Relaxed structures: Fm-3m CaO(100) on P63/mmc BaNiO3(10-10)

7 cells of CaO(100) on 3 of BaNiO3(10-10), with [013] along [1-213]; the film is strained by +3.3% and −3.4% in the plane and +0.2% along its normal. The learned potential PET-MAD placed the film on the substrate, for up to three pairs of terminations. DFT then relaxed up to 6 Å on each side of the interface, with the rest of the substrate held and the rest of the film rigid, and the same atoms of each slab alone.

The interface (30 Ba, 56 Ca, 30 Ni and 146 O atoms), relaxed in r2SCAN+rVV10:
262
Lattice="4.7635 5.6156 0 -9.5271 5.6156 0 0 0 56" pbc="T T F"
Ba -1.194 2.812 7.19
O -5.953 5.616 7.182
O -1.189 5.616 7.182
O 3.574 5.616 7.182
Ba -5.957 8.428 7.19
Ba -1.194 8.428 7.19
O -3.57 4.341 7.912
O 1.194 4.341 7.912
O -8.333 6.89 7.911
O -3.569 6.89 7.911
O 1.195 6.89 7.911
O -3.57 9.957 7.912
Ni -9.518 5.617 8.593
Ni -7.149 5.617 8.594
Ni -4.755 5.617 8.593
Ni -2.386 5.617 8.594
Ni 0.009 5.617 8.593
Ni 2.378 5.617 8.594
O -1.187 1.259 9.325
O -5.951 4.358 9.324
O -1.188 4.358 9.324
O 3.576 4.358 9.324
O -5.951 6.875 9.325
O -1.187 6.875 9.325
O -8.332 5.618 10.061
O -3.568 5.618 10.061
O 1.195 5.618 10.061
Ba -3.576 2.808 10.301
Ba 1.188 2.808 10.301
Ba -3.576 8.423 10.301
Ba -5.954 5.616 11.898
Ba -1.191 5.616 11.898
Ba 3.573 5.616 11.898
O -1.191 2.808 12.077
O -5.954 8.423 12.077
O -1.191 8.423 12.077
O 1.191 1.559 12.798
O -3.573 4.057 12.798
O 1.191 4.057 12.798
O -3.573 7.175 12.798
O 1.191 7.175 12.798
O -3.573 9.672 12.798
Ni -4.764 2.808 13.519
Ni -2.382 2.808 13.519
Ni 0 2.808 13.519
Ni 2.382 2.808 13.519
Ni -4.764 8.423 13.519
Ni -2.382 8.423 13.519
O -1.191 1.559 14.24
O -5.954 4.057 14.24
O -1.191 4.057 14.24
O -5.954 7.175 14.24
O -1.191 7.175 14.24
O -5.954 9.672 14.24
O -3.573 2.808 14.961
O 1.191 2.808 14.961
O -3.573 8.423 14.961
Ba -8.336 5.616 15.14
Ba -3.573 5.616 15.14
Ba 1.191 5.616 15.14
Ba -1.191 2.808 16.761
Ba -5.954 8.423 16.761
Ba -1.191 8.423 16.761
O -5.954 5.616 16.94
O -1.191 5.616 16.94
O 3.573 5.616 16.94
O -3.573 4.367 17.661
O 1.191 4.367 17.661
O -8.336 6.864 17.661
O -3.573 6.864 17.661
O 1.191 6.864 17.661
O -3.573 9.982 17.661
Ni 0 0 18.382
Ni -7.145 5.616 18.382
Ni -4.763 5.616 18.382
Ni -2.382 5.616 18.382
Ni 0 5.616 18.382
Ni 2.382 5.616 18.382
O -1.191 1.249 19.103
O -5.954 4.367 19.103
O -1.191 4.367 19.103
O 3.573 4.367 19.103
O -5.954 6.864 19.103
O -1.191 6.864 19.103
O -8.336 5.616 19.824
O -3.573 5.616 19.824
O 1.191 5.616 19.824
Ba -3.573 2.808 20.003
Ba 1.191 2.808 20.003
Ba -3.573 8.423 20.003
Ba -5.954 5.616 21.624
Ba -1.191 5.616 21.624
Ba 3.573 5.616 21.624
O -1.191 2.808 21.803
O -5.954 8.423 21.803
O -1.191 8.423 21.803
O 1.191 1.559 22.524
O -3.573 4.057 22.524
O 1.191 4.057 22.524
O -3.573 7.175 22.524
O 1.191 7.175 22.524
O -3.573 9.672 22.524
Ni -4.764 2.808 23.245
Ni -2.382 2.808 23.245
Ni 0 2.808 23.245
Ni 2.382 2.808 23.245
Ni -4.764 8.423 23.245
Ni -2.382 8.423 23.245
O -1.191 1.559 23.966
O -5.954 4.057 23.966
O -1.191 4.057 23.966
O -5.954 7.175 23.966
O -1.191 7.175 23.966
O -5.954 9.672 23.966
O -3.573 2.808 24.687
O 1.191 2.808 24.687
O -3.573 8.423 24.687
Ba -8.329 5.616 24.876
Ba -3.554 5.608 24.887
Ba 1.177 5.622 24.888
Ba -5.955 8.425 26.443
Ba -1.164 2.804 26.48
Ba -1.2 8.424 26.471
O -5.948 5.62 26.698
O -1.173 5.608 26.65
O 3.584 5.616 26.732
O -3.586 4.366 27.399
O 1.231 4.384 27.399
O -3.572 6.84 27.379
O -8.343 6.86 27.401
O 1.234 6.859 27.407
O -3.56 9.996 27.391
Ni -7.13 5.624 28.137
Ni -2.362 5.604 28.121
Ni 0.005 5.616 28.121
Ni -9.515 5.612 28.158
Ni -4.758 5.616 28.154
Ni 2.399 5.618 28.179
O -1.168 4.348 28.797
O -5.953 6.893 28.847
O -1.185 6.867 28.798
O -1.153 1.22 28.936
O -5.966 4.39 28.88
O 3.596 4.358 28.907
Ba -3.583 2.798 29.512
Ba -3.663 8.432 29.5
Ba 1.323 2.806 29.55
O -8.31 5.611 29.565
O -3.531 5.605 29.55
O 1.157 5.628 29.564
Ca 4.043 5.842 31.55
Ca -6.771 5.133 31.806
O 1.309 1.555 32.05
O -2.123 2.289 32.008
O -0.627 8.667 32.041
O -4.033 9.411 32.018
Ca 0.682 6.537 32.102
Ca -3.432 4.402 32.203
O 2.058 4.579 32.157
O -4.768 6.337 32.244
Ca -0.129 3.499 32.279
O -1.365 5.458 32.328
Ca -2.613 7.403 32.276
Ca -6.095 8.276 32.265
O -6.814 5.074 34.447
Ca -8.21 7.038 34.445
Ca -4.065 9.535 34.447
Ca -2.055 2.208 34.471
O -0.025 3.449 34.516
O -3.416 4.27 34.507
Ca 2.086 4.669 34.495
O 4.081 5.869 34.51
Ca -4.803 6.28 34.536
O 0.691 6.661 34.479
O -2.703 7.489 34.52
O -6.122 8.281 34.511
Ca -0.672 8.705 34.474
Ca -1.352 5.466 34.589
O -2.044 2.26 36.888
Ca -0.002 3.464 36.888
Ca -3.405 4.266 36.888
O 2.039 4.667 36.888
Ca -6.807 5.068 36.888
O -1.363 5.469 36.888
Ca 4.081 5.87 36.888
O -4.766 6.271 36.888
Ca 0.678 6.673 36.888
O -8.168 7.074 36.888
Ca -2.724 7.475 36.888
Ca -6.127 8.277 36.888
O -0.683 8.678 36.888
O -4.085 9.48 36.888
Ca -2.044 2.26 39.288
O -0.002 3.464 39.288
O -3.405 4.266 39.288
Ca 2.039 4.667 39.288
O -6.807 5.068 39.288
Ca -1.363 5.469 39.288
O 4.081 5.87 39.288
Ca -4.766 6.271 39.288
O 0.678 6.673 39.288
Ca -8.168 7.074 39.288
O -2.724 7.475 39.288
O -6.127 8.277 39.288
Ca -0.683 8.678 39.288
Ca -4.085 9.48 39.288
O -2.044 2.26 41.688
Ca -0.002 3.464 41.688
Ca -3.405 4.266 41.688
O 2.039 4.667 41.688
Ca -6.807 5.068 41.688
O -1.363 5.469 41.688
Ca 4.081 5.87 41.688
O -4.766 6.271 41.688
Ca 0.678 6.673 41.688
O -8.168 7.074 41.688
Ca -2.724 7.475 41.688
Ca -6.127 8.277 41.688
O -0.683 8.678 41.688
O -4.085 9.48 41.688
Ca -2.044 2.26 44.089
O -0.002 3.464 44.089
O -3.405 4.266 44.089
Ca 2.039 4.667 44.089
O -6.807 5.068 44.089
Ca -1.363 5.469 44.089
O 4.081 5.87 44.089
Ca -4.766 6.271 44.089
O 0.678 6.673 44.089
Ca -8.168 7.074 44.089
O -2.724 7.475 44.089
O -6.127 8.277 44.089
Ca -0.683 8.678 44.089
Ca -4.085 9.48 44.089
O -2.045 2.261 46.468
Ca -0.003 3.464 46.478
Ca -3.405 4.266 46.478
O 2.038 4.668 46.468
Ca -6.808 5.068 46.478
O -1.364 5.47 46.468
Ca 4.08 5.87 46.478
O -4.767 6.272 46.468
Ca 0.678 6.673 46.478
O -8.169 7.074 46.468
Ca -2.725 7.475 46.478
Ca -6.127 8.277 46.478
O -0.684 8.679 46.468
O -4.086 9.481 46.468
Ca -2.044 2.259 48.843
O -0.003 3.462 48.809
O -3.405 4.264 48.809
Ca 2.039 4.666 48.843
O -6.808 5.066 48.809
Ca -1.363 5.468 48.843
O 4.08 5.868 48.809
Ca -4.766 6.27 48.843
O 0.678 6.671 48.809
Ca -8.169 7.072 48.843
O -2.725 7.473 48.809
O -6.127 8.275 48.809
Ca -0.683 8.677 48.843
Ca -4.086 9.479 48.843

The strained slab of Fm-3m CaO(100) alone (56 Ca and 56 O atoms), relaxed in r2SCAN+rVV10:
112
Lattice="4.7635 5.6156 0 -9.5271 5.6156 0 0 0 30.24" pbc="T T F"
O -2.041 2.259 6.797
Ca 0.001 3.462 6.777
Ca -3.402 4.264 6.777
O 2.042 4.665 6.797
Ca -6.804 5.066 6.777
O -1.361 5.467 6.797
Ca 4.084 5.869 6.777
O -4.763 6.27 6.797
Ca 0.681 6.671 6.777
O -8.166 7.072 6.797
Ca -2.721 7.473 6.777
Ca -6.124 8.275 6.777
O -0.68 8.676 6.797
O -4.082 9.479 6.797
Ca -2.041 2.259 9.134
O 0.001 3.462 9.124
O -3.402 4.264 9.124
Ca 2.042 4.665 9.134
O -6.804 5.067 9.124
Ca -1.36 5.468 9.134
O 4.084 5.869 9.124
Ca -4.763 6.27 9.134
O 0.681 6.671 9.124
Ca -8.165 7.072 9.134
O -2.721 7.473 9.124
O -6.124 8.275 9.124
Ca -0.68 8.677 9.134
Ca -4.082 9.479 9.134
O -2.041 2.259 11.52
Ca 0.001 3.463 11.52
Ca -3.402 4.265 11.52
O 2.042 4.666 11.52
Ca -6.804 5.067 11.52
O -1.36 5.468 11.52
Ca 4.084 5.869 11.52
O -4.763 6.27 11.52
Ca 0.681 6.671 11.52
O -8.165 7.072 11.52
Ca -2.721 7.474 11.52
Ca -6.124 8.276 11.52
O -0.68 8.677 11.52
O -4.082 9.479 11.52
Ca -2.041 2.259 13.92
O 0.001 3.463 13.92
O -3.402 4.265 13.92
Ca 2.042 4.666 13.92
O -6.804 5.067 13.92
Ca -1.36 5.468 13.92
O 4.084 5.869 13.92
Ca -4.763 6.27 13.92
O 0.681 6.671 13.92
Ca -8.165 7.072 13.92
O -2.721 7.474 13.92
O -6.124 8.276 13.92
Ca -0.68 8.677 13.92
Ca -4.082 9.479 13.92
O -2.041 2.259 16.32
Ca 0.001 3.463 16.32
Ca -3.402 4.265 16.32
O 2.042 4.666 16.32
Ca -6.804 5.067 16.32
O -1.36 5.468 16.32
Ca 4.084 5.869 16.32
O -4.763 6.27 16.32
Ca 0.681 6.671 16.32
O -8.165 7.072 16.32
Ca -2.721 7.474 16.32
Ca -6.124 8.276 16.32
O -0.68 8.677 16.32
O -4.082 9.479 16.32
Ca -2.041 2.259 18.721
O 0.001 3.463 18.721
O -3.402 4.265 18.721
Ca 2.042 4.666 18.721
O -6.804 5.067 18.721
Ca -1.36 5.468 18.721
O 4.084 5.869 18.721
Ca -4.763 6.27 18.721
O 0.681 6.671 18.721
Ca -8.165 7.072 18.721
O -2.721 7.474 18.721
O -6.124 8.276 18.721
Ca -0.68 8.677 18.721
Ca -4.082 9.479 18.721
O -2.042 2.26 21.1
Ca 0 3.463 21.111
Ca -3.402 4.265 21.111
O 2.041 4.667 21.1
Ca -6.805 5.067 21.111
O -1.361 5.469 21.1
Ca 4.083 5.869 21.111
O -4.764 6.271 21.1
Ca 0.681 6.672 21.111
O -8.166 7.073 21.1
Ca -2.722 7.474 21.111
Ca -6.124 8.276 21.111
O -0.681 8.678 21.1
O -4.083 9.48 21.1
O 0.001 3.461 23.441
O -3.402 4.263 23.441
O -6.805 5.065 23.441
O 4.083 5.867 23.441
O 0.681 6.67 23.441
O -2.722 7.472 23.441
O -6.124 8.274 23.441
Ca -2.041 2.258 23.475
Ca 2.042 4.665 23.475
Ca -1.36 5.467 23.475
Ca -4.763 6.269 23.475
Ca -8.165 7.071 23.475
Ca -0.68 8.676 23.475
Ca -4.082 9.478 23.475
